Relaxed structures from a DFT study of MoOCl4 adsorbed on Mo(110) precovered with 5.3 NH per nm²

They can include metastable forms and reference structures, such as a clean host or a free molecule. Learned potentials proposed many of the starting structures, and made any amorphous part.

A slab (Cl4H6Mo65N6O), relaxed in rev-vdW-DF2 with the first 32 atoms held:
82
Lattice="10.9074 0 0 -3.6358 10.2836 0 0 0 25" pbc="T T F"
Mo 0 0 6
Mo 2.727 0 6
Mo 5.454 0 6
Mo 8.181 0 6
Mo -0.909 2.571 6
Mo 1.818 2.571 6
Mo 4.545 2.571 6
Mo 7.272 2.571 6
Mo -1.818 5.142 6
Mo 0.909 5.142 6
Mo 3.636 5.142 6
Mo 6.363 5.142 6
Mo -2.727 7.713 6
Mo 0 7.713 6
Mo 2.727 7.713 6
Mo 5.454 7.713 6
Mo 0.909 1.285 8.226
Mo 3.636 1.285 8.226
Mo 6.363 1.285 8.226
Mo 9.089 1.285 8.226
Mo 0 3.856 8.226
Mo 2.727 3.856 8.226
Mo 5.454 3.856 8.226
Mo 8.181 3.856 8.226
Mo -0.909 6.427 8.226
Mo 1.818 6.427 8.226
Mo 4.545 6.427 8.226
Mo 7.272 6.427 8.226
Mo -1.818 8.998 8.226
Mo 0.909 8.998 8.226
Mo 3.636 8.998 8.226
Mo 6.363 8.998 8.226
Mo 1.82 2.575 10.443
Mo 0.899 5.114 10.449
Mo 6.34 5.133 10.429
Mo 3.621 5.196 10.4
Mo 2.738 7.71 10.414
Mo 8.183 7.701 10.446
Mo 2.769 0.003 10.455
Mo 8.2 0.02 10.47
Mo -0.892 2.549 10.514
Mo 4.543 2.572 10.473
Mo 7.297 2.554 10.513
Mo -1.805 5.108 10.48
Mo 0.038 7.7 10.493
Mo 5.43 7.721 10.465
Mo -3.624 10.251 10.46
Mo 1.857 10.256 10.479
Mo 3.652 1.244 12.597
Mo 2.809 3.817 12.608
Mo 5.359 3.95 12.561
Mo 7.155 6.409 12.571
Mo 0.985 1.108 12.682
Mo 6.34 1.419 12.707
Mo 1.726 6.189 12.669
Mo -0.977 6.292 12.678
Mo 4.404 6.587 12.667
Mo -1.688 8.932 12.667
Mo 1.037 8.909 12.658
Mo 6.572 8.99 12.717
Mo 3.819 9.21 12.68
Mo 0.083 3.696 12.826
Mo 8.171 3.872 12.781
Mo 9.183 1.322 12.851
N 2.704 7.737 13.721
N 1.922 2.51 13.886
N 6.585 3.092 13.933
N 7.617 0.47 14.008
N 0.354 5.439 14.005
O 8.473 5.68 14.021
N 9.481 2.997 14.069
Cl 10.535 0.315 14.662
Mo 8.196 7.582 14.654
H 2.698 7.744 14.752
H 1.946 2.445 14.911
Cl 5.828 6.552 14.866
Cl -0.465 8.855 14.886
H 7.648 0.466 15.035
H 6.607 3.089 14.959
H 0.279 5.479 15.03
H 9.447 3.005 15.096
Cl 7.899 8.266 16.883

A slab (Cl4H6Mo65N6O), relaxed in rev-vdW-DF2 with the first 32 atoms held:
82
Lattice="10.9074 0 0 -3.6358 10.2836 0 0 0 25" pbc="T T F"
Mo 0 0 6
Mo 2.727 0 6
Mo 5.454 0 6
Mo 8.181 0 6
Mo -0.909 2.571 6
Mo 1.818 2.571 6
Mo 4.545 2.571 6
Mo 7.272 2.571 6
Mo -1.818 5.142 6
Mo 0.909 5.142 6
Mo 3.636 5.142 6
Mo 6.363 5.142 6
Mo -2.727 7.713 6
Mo 0 7.713 6
Mo 2.727 7.713 6
Mo 5.454 7.713 6
Mo 0.909 1.285 8.226
Mo 3.636 1.285 8.226
Mo 6.363 1.285 8.226
Mo 9.089 1.285 8.226
Mo 0 3.856 8.226
Mo 2.727 3.856 8.226
Mo 5.454 3.856 8.226
Mo 8.181 3.856 8.226
Mo -0.909 6.427 8.226
Mo 1.818 6.427 8.226
Mo 4.545 6.427 8.226
Mo 7.272 6.427 8.226
Mo -1.818 8.998 8.226
Mo 0.909 8.998 8.226
Mo 3.636 8.998 8.226
Mo 6.363 8.998 8.226
Mo 7.291 2.572 10.448
Mo 3.684 5.175 10.438
Mo -0.002 7.721 10.446
Mo 5.474 7.703 10.403
Mo 1.775 10.257 10.433
Mo 2.699 0.016 10.468
Mo -0.897 2.551 10.508
Mo 1.811 2.557 10.459
Mo 4.554 2.563 10.507
Mo -1.768 5.139 10.473
Mo 6.395 5.121 10.46
Mo 0.957 5.162 10.476
Mo 2.746 7.722 10.465
Mo 8.175 7.717 10.456
Mo 4.505 10.273 10.451
Mo 7.217 10.282 10.481
Mo 3.385 1.418 12.622
Mo 5.706 3.679 12.595
Mo 7.254 6.39 12.589
Mo 3.725 8.931 12.598
Mo -1.805 9.033 12.593
Mo 6.084 1.072 12.673
Mo 8.737 1.326 12.669
Mo 0.406 3.883 12.728
Mo 8.51 3.916 12.717
Mo 3.074 4.009 12.674
Mo -0.904 6.417 12.728
Mo 1.792 6.415 12.734
Mo 0.88 8.913 12.741
Mo 6.379 9.041 12.7
Mo 0.561 1.254 12.774
Mo 4.594 6.505 12.761
N 7.183 2.558 13.723
N -0.909 2.606 13.778
N 1.934 2.583 13.762
N 0.417 5.537 14.016
N 3.226 5.563 14.001
O 8.58 5.635 14.012
N 2.367 9.747 13.955
Mo 8.174 7.651 14.623
H 1.955 2.584 14.792
H 7.196 2.582 14.755
H 9.965 2.598 14.809
Cl -0.552 9.006 14.838
Cl 5.942 6.506 14.913
Cl 7.163 9.946 14.943
H 3.266 5.537 15.027
H 0.373 5.564 15.042
H 2.351 9.716 14.981
Cl -2.414 7.195 16.943

A slab (Cl4H6Mo65N6O), relaxed in rev-vdW-DF2 with the first 32 atoms held:
82
Lattice="10.9074 0 0 -3.6358 10.2836 0 0 0 25" pbc="T T F"
Mo 0 0 6
Mo 2.727 0 6
Mo 5.454 0 6
Mo 8.181 0 6
Mo -0.909 2.571 6
Mo 1.818 2.571 6
Mo 4.545 2.571 6
Mo 7.272 2.571 6
Mo -1.818 5.142 6
Mo 0.909 5.142 6
Mo 3.636 5.142 6
Mo 6.363 5.142 6
Mo -2.727 7.713 6
Mo 0 7.713 6
Mo 2.727 7.713 6
Mo 5.454 7.713 6
Mo 0.909 1.285 8.226
Mo 3.636 1.285 8.226
Mo 6.363 1.285 8.226
Mo 9.089 1.285 8.226
Mo 0 3.856 8.226
Mo 2.727 3.856 8.226
Mo 5.454 3.856 8.226
Mo 8.181 3.856 8.226
Mo -0.909 6.427 8.226
Mo 1.818 6.427 8.226
Mo 4.545 6.427 8.226
Mo 7.272 6.427 8.226
Mo -1.818 8.998 8.226
Mo 0.909 8.998 8.226
Mo 3.636 8.998 8.226
Mo 6.363 8.998 8.226
Mo 2.765 0.003 10.447
Mo 0.903 5.12 10.435
Mo 6.331 5.136 10.434
Mo 3.595 5.192 10.42
Mo 2.742 7.708 10.41
Mo 8.179 7.706 10.448
Mo 8.207 0.02 10.47
Mo -0.9 2.546 10.49
Mo 1.823 2.573 10.465
Mo 4.538 2.576 10.467
Mo 7.293 2.561 10.502
Mo 9.093 5.118 10.47
Mo 0.034 7.701 10.488
Mo 5.431 7.727 10.469
Mo 1.878 10.247 10.459
Mo -3.622 10.27 10.485
Mo 3.744 1.164 12.581
Mo 5.325 3.955 12.555
Mo 7.147 6.424 12.575
Mo 1.039 1.213 12.73
Mo 6.357 1.422 12.701
Mo -0.03 3.748 12.746
Mo 2.761 3.73 12.67
Mo 1.723 6.178 12.663
Mo -0.985 6.31 12.672
Mo 4.398 6.58 12.668
Mo -1.698 8.944 12.657
Mo 1.048 8.888 12.651
Mo 6.579 9.02 12.721
Mo 3.823 9.218 12.682
Mo 9.189 1.321 12.843
Mo 8.139 3.882 12.766
N 2.716 7.724 13.715
N 6.555 3.104 13.924
N 7.623 0.476 14.013
N 2.478 2.146 13.951
N 9.452 3.012 14.048
N 0.355 5.409 13.992
O 8.469 5.705 14.025
Cl 10.565 0.368 14.661
Mo 8.2 7.602 14.656
H 2.708 7.729 14.746
Cl 5.83 6.576 14.868
Cl -0.464 8.872 14.877
H 7.648 0.477 15.04
H 2.476 2.095 14.976
H 6.578 3.113 14.95
H 0.263 5.422 15.016
H 9.445 3.035 15.075
Cl 7.903 8.3 16.879

A slab (Cl4H6Mo65N6O), relaxed in rev-vdW-DF2 with the first 32 atoms held:
82
Lattice="10.9074 0 0 -3.6358 10.2836 0 0 0 25" pbc="T T F"
Mo 0 0 6
Mo 2.727 0 6
Mo 5.454 0 6
Mo 8.181 0 6
Mo -0.909 2.571 6
Mo 1.818 2.571 6
Mo 4.545 2.571 6
Mo 7.272 2.571 6
Mo -1.818 5.142 6
Mo 0.909 5.142 6
Mo 3.636 5.142 6
Mo 6.363 5.142 6
Mo -2.727 7.713 6
Mo 0 7.713 6
Mo 2.727 7.713 6
Mo 5.454 7.713 6
Mo 0.909 1.285 8.226
Mo 3.636 1.285 8.226
Mo 6.363 1.285 8.226
Mo 9.089 1.285 8.226
Mo 0 3.856 8.226
Mo 2.727 3.856 8.226
Mo 5.454 3.856 8.226
Mo 8.181 3.856 8.226
Mo -0.909 6.427 8.226
Mo 1.818 6.427 8.226
Mo 4.545 6.427 8.226
Mo 7.272 6.427 8.226
Mo -1.818 8.998 8.226
Mo 0.909 8.998 8.226
Mo 3.636 8.998 8.226
Mo 6.363 8.998 8.226
Mo 8.199 0.025 10.437
Mo 1.808 2.578 10.444
Mo 6.351 5.118 10.437
Mo 3.622 5.179 10.41
Mo 2.725 7.711 10.426
Mo 5.438 7.704 10.449
Mo -3.614 10.249 10.448
Mo -0.878 2.558 10.452
Mo 4.559 2.563 10.497
Mo 7.32 2.57 10.472
Mo -1.803 5.116 10.494
Mo 0.898 5.121 10.461
Mo 0.027 7.692 10.482
Mo 8.182 7.699 10.459
Mo -0.872 10.281 10.48
Mo 1.845 10.27 10.495
Mo 3.576 1.341 12.627
Mo 9.153 1.28 12.639
Mo 2.849 3.866 12.631
Mo 5.406 3.901 12.56
Mo 7.173 6.349 12.568
Mo -1.7 8.964 12.646
Mo 3.87 9.096 12.639
Mo 0.862 1.093 12.736
Mo 0.125 3.685 12.741
Mo -0.983 6.31 12.713
Mo 1.743 6.251 12.669
Mo 4.424 6.552 12.691
Mo 6.536 8.942 12.679
Mo 6.374 1.32 12.775
Mo 8.249 3.768 12.78
Mo 1.086 8.965 12.762
N 2.727 7.742 13.79
N 4.885 0.463 13.923
N 1.808 2.572 13.853
N 6.665 3.046 13.931
N 7.803 0.383 13.956
N 0.366 5.38 13.968
O 8.476 5.521 13.989
Mo 8.134 7.532 14.611
H 2.755 7.729 14.819
H 4.867 0.421 14.95
H 1.843 2.558 14.881
Cl 5.792 6.464 14.859
Cl -0.521 8.594 14.893
H 7.927 0.374 14.976
H 6.679 3.1 14.958
H 0.311 5.368 14.995
Cl 7.323 9.927 14.954
Cl 8.273 7.086 16.951

A slab (Cl4H6Mo65N6O), relaxed in rev-vdW-DF2 with the first 32 atoms held:
82
Lattice="10.9074 0 0 -3.6358 10.2836 0 0 0 25" pbc="T T F"
Mo 0 0 6
Mo 2.727 0 6
Mo 5.454 0 6
Mo 8.181 0 6
Mo -0.909 2.571 6
Mo 1.818 2.571 6
Mo 4.545 2.571 6
Mo 7.272 2.571 6
Mo -1.818 5.142 6
Mo 0.909 5.142 6
Mo 3.636 5.142 6
Mo 6.363 5.142 6
Mo -2.727 7.713 6
Mo 0 7.713 6
Mo 2.727 7.713 6
Mo 5.454 7.713 6
Mo 0.909 1.285 8.226
Mo 3.636 1.285 8.226
Mo 6.363 1.285 8.226
Mo 9.089 1.285 8.226
Mo 0 3.856 8.226
Mo 2.727 3.856 8.226
Mo 5.454 3.856 8.226
Mo 8.181 3.856 8.226
Mo -0.909 6.427 8.226
Mo 1.818 6.427 8.226
Mo 4.545 6.427 8.226
Mo 7.272 6.427 8.226
Mo -1.818 8.998 8.226
Mo 0.909 8.998 8.226
Mo 3.636 8.998 8.226
Mo 6.363 8.998 8.226
Mo 8.195 0.035 10.445
Mo 1.787 2.529 10.42
Mo 10 2.556 10.44
Mo 3.591 5.168 10.424
Mo 2.753 7.694 10.433
Mo 5.438 7.754 10.438
Mo 4.53 2.569 10.501
Mo 7.28 2.586 10.503
Mo 0.911 5.118 10.462
Mo 6.321 5.148 10.47
Mo 9.09 5.13 10.491
Mo -2.721 7.706 10.452
Mo 0.051 7.682 10.493
Mo -3.62 10.277 10.48
Mo -0.875 10.275 10.45
Mo 1.885 10.252 10.451
Mo 3.766 1.117 12.605
Mo 5.286 4.003 12.592
Mo 7.187 6.449 12.587
Mo 1.084 8.872 12.643
Mo -1.69 8.969 12.602
Mo 9.153 1.375 12.702
Mo 6.346 1.455 12.727
Mo 2.631 3.521 12.662
Mo -0.02 3.745 12.658
Mo 1.847 6.107 12.713
Mo -0.943 6.338 12.729
Mo 4.483 6.712 12.727
Mo 6.541 9.039 12.655
Mo 3.806 9.277 12.667
Mo 0.947 1.246 12.841
Mo 8.192 3.877 12.771
N 3.635 5.033 13.713
N 2.697 7.8 13.709
N 6.585 3.143 13.933
N 7.735 0.535 13.992
N 2.503 1.977 14.03
N 0.354 5.332 13.971
O 8.472 5.633 14.016
Mo -2.699 7.668 14.606
H 3.663 5.021 14.744
H 2.689 7.815 14.741
Cl -0.364 8.834 14.813
Cl 5.856 6.84 14.941
Cl -3.555 10.086 14.881
H 7.83 0.566 15.014
H 6.673 3.167 14.957
H 0.277 5.262 14.994
H 2.573 1.932 15.053
Cl -2.45 7.327 16.95

A slab (Cl4H6Mo65N6O), relaxed in rev-vdW-DF2 with the first 32 atoms held:
82
Lattice="10.9074 0 0 -3.6358 10.2836 0 0 0 25" pbc="T T F"
Mo 0 0 6
Mo 2.727 0 6
Mo 5.454 0 6
Mo 8.181 0 6
Mo -0.909 2.571 6
Mo 1.818 2.571 6
Mo 4.545 2.571 6
Mo 7.272 2.571 6
Mo -1.818 5.142 6
Mo 0.909 5.142 6
Mo 3.636 5.142 6
Mo 6.363 5.142 6
Mo -2.727 7.713 6
Mo 0 7.713 6
Mo 2.727 7.713 6
Mo 5.454 7.713 6
Mo 0.909 1.285 8.226
Mo 3.636 1.285 8.226
Mo 6.363 1.285 8.226
Mo 9.089 1.285 8.226
Mo 0 3.856 8.226
Mo 2.727 3.856 8.226
Mo 5.454 3.856 8.226
Mo 8.181 3.856 8.226
Mo -0.909 6.427 8.226
Mo 1.818 6.427 8.226
Mo 4.545 6.427 8.226
Mo 7.272 6.427 8.226
Mo -1.818 8.998 8.226
Mo 0.909 8.998 8.226
Mo 3.636 8.998 8.226
Mo 6.363 8.998 8.226
Mo 2.704 0.03 10.439
Mo 1.841 2.577 10.434
Mo 4.571 2.608 10.422
Mo 0.904 5.129 10.407
Mo 3.618 5.135 10.439
Mo 2.71 7.731 10.444
Mo 5.43 7.701 10.405
Mo 4.56 10.276 10.427
Mo 5.44 0.02 10.515
Mo -0.865 2.55 10.504
Mo 7.299 2.569 10.501
Mo 6.362 5.142 10.461
Mo 9.07 5.156 10.516
Mo -0.056 7.744 10.521
Mo 8.141 7.712 10.476
Mo -3.628 10.282 10.481
Mo 6.509 1.288 12.619
Mo 1.709 6.4 12.563
Mo 4.476 6.455 12.59
Mo 9.215 1.2 12.706
Mo 1.246 1.281 12.696
Mo 3.807 1.55 12.657
Mo 0.076 3.794 12.653
Mo 8.237 3.838 12.665
Mo 2.733 3.948 12.668
Mo -0.919 6.435 12.697
Mo -2.091 8.916 12.72
Mo 6.066 8.883 12.65
Mo 3.505 8.952 12.704
Mo 0.732 9.142 12.655
Mo 5.546 3.894 12.801
Mo 7.242 6.356 12.857
N 2.835 0.008 13.735
N 7.2 10.273 13.742
N 9.6 2.872 13.912
O 4.013 4.878 13.94
N 5.247 2.179 13.995
N -2.208 7.306 14.028
N 7.005 4.675 14.068
Mo 3.064 6.896 14.636
H 2.864 0.001 14.765
Cl 5.692 7.432 14.764
H 7.23 10.217 14.772
H 9.688 2.859 14.935
Cl 0.6 6.206 14.865
Cl 2.191 9.191 14.886
H 5.261 2.189 15.022
H 6.988 4.653 15.095
H -2.158 7.284 15.055
Cl 3.389 6.152 16.881

A slab (H6Mo64N6), relaxed in rev-vdW-DF2 with the first 32 atoms held:
76
Lattice="10.9074 0 0 -3.6358 10.2836 0 0 0 25" pbc="T T F"
Mo 0 0 6
Mo 2.727 0 6
Mo 5.454 0 6
Mo 8.181 0 6
Mo -0.909 2.571 6
Mo 1.818 2.571 6
Mo 4.545 2.571 6
Mo 7.272 2.571 6
Mo -1.818 5.142 6
Mo 0.909 5.142 6
Mo 3.636 5.142 6
Mo 6.363 5.142 6
Mo -2.727 7.713 6
Mo 0 7.713 6
Mo 2.727 7.713 6
Mo 5.454 7.713 6
Mo 0.909 1.285 8.226
Mo 3.636 1.285 8.226
Mo 6.363 1.285 8.226
Mo 9.089 1.285 8.226
Mo 0 3.856 8.226
Mo 2.727 3.856 8.226
Mo 5.454 3.856 8.226
Mo 8.181 3.856 8.226
Mo -0.909 6.427 8.226
Mo 1.818 6.427 8.226
Mo 4.545 6.427 8.226
Mo 7.272 6.427 8.226
Mo -1.818 8.998 8.226
Mo 0.909 8.998 8.226
Mo 3.636 8.998 8.226
Mo 6.363 8.998 8.226
Mo 2.693 0.033 10.435
Mo 4.567 2.605 10.423
Mo 6.356 5.14 10.448
Mo 0.923 5.155 10.416
Mo 2.689 7.725 10.443
Mo 5.419 7.678 10.427
Mo 8.139 7.71 10.449
Mo 4.555 10.25 10.429
Mo 5.431 0.021 10.498
Mo -0.866 2.549 10.494
Mo 1.844 2.59 10.454
Mo 7.294 2.564 10.505
Mo -1.815 5.145 10.504
Mo 3.635 5.147 10.46
Mo -0.051 7.745 10.507
Mo 7.271 10.278 10.476
Mo 6.533 1.231 12.632
Mo 2.649 3.953 12.582
Mo -0.851 6.368 12.625
Mo 1.759 6.461 12.613
Mo 4.418 6.482 12.591
Mo 6.116 8.893 12.633
Mo 3.546 9.023 12.624
Mo 0.785 9.07 12.614
Mo 1.245 1.219 12.693
Mo 9.234 1.229 12.721
Mo 3.822 1.54 12.658
Mo 0.04 3.803 12.688
Mo 8.231 3.837 12.665
Mo 7.189 6.389 12.743
Mo -2.083 8.871 12.707
Mo 5.469 3.939 12.75
N -0.747 10.224 13.706
N 7.191 10.255 13.783
N 5.292 2.226 13.966
N 9.573 2.888 13.953
N 6.935 4.746 14.005
N -2.187 7.191 13.963
H -0.734 10.218 14.738
H 7.217 10.198 14.811
H 5.335 2.228 14.992
H 9.628 2.877 14.978
H 6.965 4.719 15.031
H -2.18 7.12 14.987
